Relaxed structures: R3m BaTiO3(11-20) on Ima2 Sr2In2O5(100)

3 cells of BaTiO3(11-20) on 2 of Sr2In2O5(100), with [1-102] along [001]; the film is strained by +2.8% and +0.9% in the plane and −0.1% along its normal. The learned potential PET-MAD placed the film on the substrate, for up to three pairs of terminations. DFT then relaxed up to 6 Å on each side of the interface, with the rest of the substrate held and the rest of the film rigid, and the same atoms of each slab alone.

The interface (21 Ba, 24 In, 123 O, 24 Sr and 21 Ti atoms), relaxed in r2SCAN+rVV10:
213
Lattice="5.8194 0 0 0 12.1175 0 0 0 57.6" pbc="T T F"
O 2.901 3.75 6.91
O 2.901 9.808 6.91
In 2.843 5.621 7.245
In 2.843 11.68 7.245
O 2.644 0.558 8.928
O 2.644 6.617 8.928
O 5.486 2.569 9.12
O 5.486 8.628 9.12
Sr 3.045 2.961 9.304
Sr 3.045 9.02 9.304
Sr 0.003 0.275 9.6
Sr 0.003 6.334 9.6
O 1.442 4.578 10.931
O 4.338 4.659 10.943
O 1.442 10.637 10.931
O 4.338 10.718 10.943
In 5.775 3.071 11.132
In 5.775 9.13 11.132
In 2.863 0.038 11.275
In 2.863 6.096 11.275
O 1.397 1.531 11.48
O 1.397 7.59 11.48
O 4.327 1.492 11.561
O 4.327 7.551 11.561
Sr 2.935 3.174 12.896
Sr 0.026 5.915 12.896
Sr 2.935 9.232 12.896
Sr 0.026 11.973 12.896
O 5.522 3.508 13.39
O 2.612 5.58 13.39
O 5.522 9.567 13.39
O 2.612 11.639 13.39
In 3.099 0.377 15.162
O 5.189 0.711 15.162
O 2.279 2.318 15.162
In 0.189 2.652 15.162
In 3.099 6.436 15.162
O 5.189 6.77 15.162
O 2.279 8.377 15.162
In 0.189 8.711 15.162
O 5.522 3.508 16.933
O 2.612 5.58 16.933
O 5.522 9.567 16.933
O 2.612 11.639 16.933
Sr 2.935 3.174 17.427
Sr 0.026 5.915 17.427
Sr 2.935 9.232 17.427
Sr 0.026 11.973 17.427
O 4.338 1.479 18.858
O 1.429 1.55 18.858
O 4.338 7.538 18.858
O 1.429 7.609 18.858
In 2.86 0 19.125
In 5.77 3.029 19.125
In 2.86 6.059 19.125
In 5.77 9.088 19.125
O 1.429 4.509 19.392
O 4.338 4.579 19.392
O 1.429 10.568 19.392
O 4.338 10.638 19.392
Sr 0.026 0.144 20.823
Sr 2.935 2.885 20.823
Sr 0.026 6.203 20.823
Sr 2.935 8.944 20.823
O 2.612 0.479 21.317
O 5.522 2.551 21.317
O 2.612 6.537 21.317
O 5.522 8.61 21.317
In 0.189 3.407 23.088
O 2.279 3.741 23.088
O 5.189 5.347 23.088
In 3.099 5.682 23.088
In 0.189 9.465 23.088
O 2.279 9.8 23.088
O 5.189 11.406 23.088
In 3.099 11.74 23.088
O 2.612 0.479 24.86
O 5.522 2.551 24.86
O 2.612 6.537 24.86
O 5.522 8.61 24.86
Sr 5.748 0.074 25.316
Sr 3.126 2.91 25.289
Sr 5.774 6.198 25.424
Sr 2.754 8.974 25.421
O 1.592 4.341 26.48
O 4.26 10.714 26.527
O 1.255 10.618 26.776
In 0.154 2.997 26.942
O 4.475 4.587 26.863
In 2.713 6.039 27.006
In 5.559 9.108 27.018
In 2.764 12.108 27.012
O 4.431 1.546 27.306
O 1.075 7.436 27.338
O 3.899 7.772 27.3
O 1.472 1.597 28.066
Sr 5.388 11.671 28.84
Sr 3.688 3.422 28.874
O 2.94 11.494 28.993
O 2.857 5.646 29.094
Sr 2.293 9.009 29.106
Sr 5.082 6.837 29.229
O 5.59 9.33 29.219
In 2.156 0.882 30.152
O 5.501 4.434 30.215
In 1.563 5.134 30.524
O 2.451 2.881 30.939
O 0.88 7.147 31.209
O 3.57 7.567 31.236
O 0.745 11.839 31.15
O 3.511 11.784 31.486
Ba 5.165 9.546 32.014
Ti 2.249 7.628 32.433
O 2.162 5.11 32.524
O 2.034 9.492 32.517
Ba 5.045 1.294 32.706
Ba 4.905 5.5 32.667
Ti 2.196 11.473 32.676
O 1.958 1.312 32.94
Ti 2.117 3.191 32.894
O 3.554 3.284 33.977
O 0.566 3.376 33.979
O 0.456 7.425 34.03
O 3.404 7.362 34.015
O 0.449 11.354 34.025
O 3.403 11.405 34.123
O 4.935 1.272 35.427
O 4.898 5.247 35.428
Ba 2.029 5.489 35.417
Ti 5.024 7.553 35.354
Ba 2.055 9.405 35.426
Ti 5.05 11.447 35.404
Ti 5.025 3.418 35.509
O 4.868 9.387 35.476
Ba 2.073 1.268 35.557
O 0.521 3.322 36.811
O 0.461 7.358 36.795
O 0.5 11.397 36.815
O 3.44 3.322 36.855
O 3.37 7.353 36.883
O 3.401 11.41 36.913
O 1.985 1.262 38.261
Ba 4.966 1.351 38.258
Ti 2.142 3.419 38.258
O 1.985 5.301 38.261
Ba 4.966 5.39 38.258
Ti 2.142 7.458 38.258
O 1.985 9.34 38.261
Ba 4.966 9.429 38.258
Ti 2.142 11.497 38.258
O 3.384 3.333 39.65
O 3.384 7.372 39.65
O 3.384 11.411 39.65
O 0.474 3.331 39.697
O 0.474 7.37 39.697
O 0.474 11.409 39.697
O 4.894 1.262 41.083
Ba 2.057 1.351 41.081
Ti 5.052 3.419 41.081
O 4.894 5.301 41.083
Ba 2.057 5.39 41.081
Ti 5.052 7.458 41.081
O 4.894 9.34 41.083
Ba 2.057 9.429 41.081
Ti 5.052 11.497 41.081
O 0.474 3.333 42.472
O 3.384 3.331 42.52
O 0.474 7.372 42.472
O 3.384 7.37 42.52
O 0.474 11.411 42.472
O 3.384 11.409 42.52
O 1.985 1.262 43.906
Ba 4.966 1.351 43.903
Ti 2.142 3.419 43.904
O 1.985 5.301 43.906
Ba 4.966 5.39 43.903
Ti 2.142 7.458 43.904
O 1.985 9.34 43.906
Ba 4.966 9.429 43.903
Ti 2.142 11.497 43.904
O 0.474 3.331 45.342
O 3.384 3.333 45.295
O 0.474 7.37 45.342
O 3.384 7.372 45.295
O 0.474 11.409 45.342
O 3.384 11.411 45.295
O 4.888 1.266 46.747
Ba 2.034 1.354 46.693
O 4.888 5.305 46.747
Ba 2.034 5.393 46.693
O 4.888 9.344 46.747
Ba 2.034 9.432 46.693
Ti 5.052 3.441 46.751
Ti 5.052 7.481 46.751
Ti 5.052 11.52 46.751
O 3.391 3.333 48.039
O 3.391 7.372 48.039
O 3.391 11.411 48.039
O 0.397 3.325 48.194
O 0.397 7.365 48.194
O 0.397 11.404 48.194
O 1.89 1.284 49.542
Ti 2.293 3.393 49.473
O 1.89 5.323 49.542
Ti 2.293 7.432 49.473
O 1.89 9.362 49.542
Ti 2.293 11.472 49.473
Ba 4.951 1.347 49.626
Ba 4.951 5.386 49.626
Ba 4.951 9.425 49.626
O 3.531 3.334 50.681
O 3.531 7.373 50.681
O 3.531 11.412 50.681

The strained slab of R3m BaTiO3(11-20) alone (21 Ba, 63 O and 21 Ti atoms), relaxed in r2SCAN+rVV10:
105
Lattice="5.8194 0 0 0 12.1175 0 0 0 33.6" pbc="T T F"
O 3.494 3.338 7.213
O 3.494 7.376 7.212
O 3.494 11.415 7.213
Ba 4.919 1.333 8.26
Ba 4.921 5.372 8.259
Ba 4.921 9.411 8.257
O 1.879 1.3 8.377
Ti 2.263 3.359 8.428
O 1.878 5.341 8.377
Ti 2.264 7.398 8.428
O 1.877 9.378 8.377
Ti 2.263 11.437 8.428
O 0.365 3.325 9.67
O 0.365 7.365 9.671
O 0.365 11.404 9.67
O 3.368 3.325 9.859
O 3.369 7.364 9.858
O 3.368 11.403 9.858
O 4.867 1.262 11.13
Ti 5.036 3.431 11.13
O 4.867 5.301 11.131
Ti 5.035 7.471 11.13
O 4.867 9.341 11.131
Ti 5.036 11.509 11.13
Ba 2.017 1.343 11.19
Ba 2.017 5.383 11.19
Ba 2.017 9.422 11.19
O 0.483 3.322 12.505
O 0.482 7.361 12.505
O 0.483 11.4 12.505
O 3.381 3.322 12.619
O 3.38 7.362 12.619
O 3.38 11.401 12.619
O 1.965 1.263 13.98
Ba 4.947 1.351 13.977
Ti 2.123 3.42 13.978
O 1.965 5.302 13.98
Ba 4.947 5.391 13.977
Ti 2.123 7.459 13.978
O 1.965 9.341 13.98
Ba 4.947 9.43 13.977
Ti 2.123 11.498 13.978
O 0.455 3.332 15.416
O 3.364 3.333 15.369
O 0.455 7.371 15.416
O 3.364 7.373 15.369
O 0.455 11.41 15.416
O 3.364 11.412 15.369
O 4.875 1.263 16.803
Ba 2.037 1.351 16.8
Ti 5.032 3.42 16.8
O 4.875 5.302 16.803
Ba 2.037 5.391 16.8
Ti 5.032 7.459 16.8
O 4.875 9.341 16.803
Ba 2.037 9.43 16.8
Ti 5.032 11.498 16.8
O 0.454 3.333 18.192
O 3.364 3.332 18.239
O 0.454 7.373 18.192
O 3.364 7.371 18.239
O 0.454 11.412 18.192
O 3.364 11.41 18.239
O 1.965 1.263 19.625
Ba 4.947 1.351 19.623
Ti 2.123 3.42 19.623
O 1.965 5.302 19.625
Ba 4.947 5.391 19.623
Ti 2.123 7.459 19.623
O 1.965 9.341 19.625
Ba 4.947 9.43 19.623
Ti 2.123 11.498 19.623
O 3.364 3.333 21.015
O 3.364 7.373 21.015
O 3.364 11.412 21.015
O 0.455 3.332 21.062
O 0.455 7.371 21.062
O 0.455 11.41 21.062
Ba 2.014 1.355 22.413
Ba 2.014 5.394 22.413
Ba 2.014 9.433 22.413
O 4.868 1.267 22.467
Ti 5.032 3.442 22.47
O 4.868 5.306 22.467
Ti 5.032 7.481 22.47
O 4.868 9.345 22.467
Ti 5.032 11.521 22.47
O 3.371 3.334 23.759
O 3.371 7.373 23.759
O 3.371 11.412 23.759
O 0.377 3.326 23.914
O 0.377 7.365 23.914
O 0.377 11.405 23.914
Ti 2.273 3.394 25.192
Ti 2.273 7.433 25.192
Ti 2.273 11.473 25.192
O 1.871 1.284 25.262
Ba 4.931 1.348 25.345
O 1.871 5.324 25.262
Ba 4.931 5.387 25.345
O 1.871 9.363 25.262
Ba 4.931 9.426 25.345
O 3.512 3.335 26.401
O 3.512 7.374 26.401
O 3.512 11.413 26.401
